Relaxed surfaces of IAsZn2 (I-42d)

Miller indices refer to the conventional cell with roughly a = 5.9 Å, c = 11.9 Å. A slab's termination, or an adsorbate's site, needn't be the most stable one. Unless it was free, the lattice is the bulk crystal's, which may come from another functional.

A (101) slab (6 As, 6 I and 12 Zn atoms), relaxed in r2SCAN+rVV10 with the first 10 atoms held:
24
Lattice="5.9924 0 0 -2.9962 6.6721 0 0 0 29.2815" pbc="T T F"
Zn 1.498 6.182 11.433
I 2.996 3.981 12.494
Zn 1.06 1.977 13.163
I 0 6.644 13.833
Zn -1.498 4.443 14.894
As 0 2.636 15.171
Zn 4.933 0.631 15.841
As 2.996 5.299 16.51
Zn 1.498 3.491 16.787
I 2.996 1.29 17.848
I -2.85 6.622 7.074
I 3.072 2.639 8.391
Zn 1.745 4.94 8.417
Zn 1.514 0.546 9.404
As -0.056 5.34 9.838
Zn -1.03 3.263 10.455
As 0.049 1.281 11.138
Zn -1.867 5.931 18.479
I 0.031 3.946 19.234
Zn 4.405 1.81 20.373
As 2.985 6.657 20.45
Zn 2.657 4.51 21.324
Zn 1.609 1.248 21.538
As 3.312 2.551 22.372

A (110) slab (6 As, 6 I and 12 Zn atoms), relaxed in r2SCAN+rVV10:
24
Lattice="7.314 0 0 -2.4043 6.9075 0 0 0 25.4934" pbc="T T F"
As 0.14 0.047 6.936
I 2.387 3.497 7.451
Zn 3.109 6.005 7.819
Zn -0.273 1.982 8.161
Zn -1.306 5.726 8.716
I 3.62 0.044 9.517
As 6.024 3.522 9.597
Zn 3.721 2.966 9.829
Zn 0.072 3.004 11.486
I 7.25 0.099 11.627
As 2.378 3.514 11.699
Zn 2.322 5.85 12.057
Zn 3.525 2.396 13.436
As 3.58 0.06 13.795
I 6.048 3.553 13.867
Zn -1.13 6.458 14.008
Zn 2.519 6.419 15.665
As 7.227 0.068 15.896
I 2.418 3.498 15.976
Zn -0.104 2.272 16.778
Zn -1.475 5.436 17.333
Zn 4.311 2.551 17.674
I 3.59 0.043 18.042
As -1.062 3.501 18.558

A (211) slab (8 As, 8 I and 16 Zn atoms), relaxed in r2SCAN+rVV10 with the first 11 atoms held:
32
Lattice="7.314 0 0 -0.0505 11.1942 0 0 0 25.3923" pbc="T T F"
As 7.263 9.59 11.062
Zn 5.001 10.038 11.58
I 6.061 5.592 11.716
I 4.859 1.593 12.369
Zn 3.439 6.507 12.425
Zn 2.237 2.743 12.505
As 3.606 8.788 13.023
Zn 1.344 9.471 12.967
As 2.404 4.79 13.677
Zn 0.142 5.237 14.195
I 1.202 0.791 14.33
I -0.004 11.006 7.201
Zn 5.282 1.131 8.047
As 4.992 3.46 8
I 3.686 10.347 9.078
Zn 3.026 3.209 9.211
Zn 1.144 0.006 9.692
I 2.504 6.302 9.693
Zn 6.458 3.219 9.825
As 1.238 2.292 10.401
Zn 0.37 7.372 10.59
Zn 5.885 2.052 14.924
I 7.267 8.053 15.042
Zn 4.575 9.239 15.125
Zn 4.177 4.703 15.194
As 6.281 4.145 15.962
As 4.893 0.187 16.164
I 3.668 7.259 16.942
Zn 2.816 0.104 17.233
Zn 1.501 8.681 17.164
Zn 6.658 10.978 17.549
As 1.228 10.393 18.758

A (102) slab (10 As, 10 I and 20 Zn atoms), relaxed in r2SCAN+rVV10:
40
Lattice="5.9924 0 0 0 16.9054 0 0 0 23.3513" pbc="T T F"
As 0.057 8.539 6.957
As 0.312 4.205 7.126
I 5.987 12.78 7.33
I 5.955 0.097 7.452
Zn 5.389 6.359 7.503
Zn 4.812 2.676 7.983
Zn 4.461 9.759 8.093
Zn 4.65 14.826 8.161
Zn 1.25 8.784 8.989
Zn 0.858 4.447 9.426
Zn 1.83 12.624 9.392
I 2.963 6.357 9.458
As 2.812 10.485 9.565
As 2.864 14.745 9.64
I 2.904 2.082 9.657
Zn 1.399 16.565 9.934
Zn 4.322 15.016 11.522
As 5.896 4.268 11.601
Zn 4.979 2.091 11.676
I 5.877 8.445 11.699
Zn 3.886 10.544 11.676
I 5.877 12.643 11.653
Zn 4.322 6.072 11.829
As 5.896 16.82 11.751
Zn 1.399 4.523 13.417
I 2.904 2.101 13.695
As 2.864 6.343 13.711
As 2.812 10.603 13.786
I 2.963 14.731 13.893
Zn 0.858 16.641 13.925
Zn 1.83 8.464 13.959
Zn 1.25 12.304 14.363
Zn 4.65 6.263 15.191
Zn 4.461 11.329 15.258
Zn 4.812 1.507 15.368
Zn 5.389 14.729 15.848
I 5.955 4.086 15.899
I 5.987 8.308 16.021
As 0.312 16.883 16.225
As 0.057 12.549 16.395
